NaLi2AgSr2S4 (Cm)

NaLi2AgSr2S4 was built from Li2SrSe2 (P-3m1; itself a constructed crystal) by replacing 25% of the Li by Na in an ordered pattern, then replacing Se by S, then replacing 33.3% of the Li by Ag in an ordered pattern.

Our DFT code relaxed the cell in r2SCAN, with our DFT code's soft PAW datasets, plane waves to 500 eV, Gaussian smearing of 0.02 eV. That geometry also served for the hybrid HSE06 (our DFT code). A copy was also relaxed with PBEsol (our DFT code).

Computing times, on virtual CPUs of a shared AMD EPYC server
Method | k-points | One run
r2SCAN (our DFT code) | 6×4×6 | 90 s on 1 CPU
PBEsol (our DFT code) | 6×4×6 | 67 s on 1 CPU
r2SCAN+rVV10 (VASP) | 6×4×6 | not given
HSE06 (our DFT code) | 3×2×3 | 45 s on 1 CPU
HISS+SOC (our DFT code) | 3×2×3 | 2.8 min on 2 CPUs
One run is the wall time to compute the 10-atom cell from scratch, at fixed geometry with those k-points, plus any analysis of its bands, orbitals and charges, which differs between methods.

The formation energy's elemental references include the S8 molecule.

data_NaLi2AgSr2S4
_symmetry_space_group_name_H-M 'Cm'
_symmetry_Int_Tables_number 8
_cell_length_a 15.822
_cell_length_b 4.27
_cell_length_c 7.395
_cell_angle_alpha 90
_cell_angle_beta 117.65
_cell_angle_gamma 90
loop_
_atom_site_label
_atom_site_fract_x
_atom_site_fract_y
_atom_site_fract_z
Na1 0.1913 0 0.8592
Ag1 0.6875 0 0.3517
Li1 0.8122 0 0.1556
Li2 0.3091 0 0.6299
S1 0.378 0 0.0488
S2 0.8746 0 0.5405
S3 0.6218 0 0.9581
S4 0.1251 0 0.455
Sr1 0 0 0.0039
Sr2 0.5002 0 0.4973

At 0 K, r2SCAN finds no imaginary vibration at the zone centre. Its r2SCAN energy of mixing from NaLi3Sr2S4 and NaAg3Sr2S4 in the Cm structure is +4 meV/atom.

Method | Band gap (eV) | Formation energy (eV/atom) | Volume per atom (Å³) | Mean static permittivity
r2SCAN | 2.80 | −1.634 | 22.12 | 10.1
HSE06 | 3.35 | n/a | n/a | n/a
PBEsol | 2.23 | −1.441 | 21.39 | 10.6

In r2SCAN the gap is direct in this ordered cell; the valence edge is mainly S p and Ag d. Local-orbital optB88-vdW in the program CP2K has no result, as its relaxation didn't settle in 14 steps.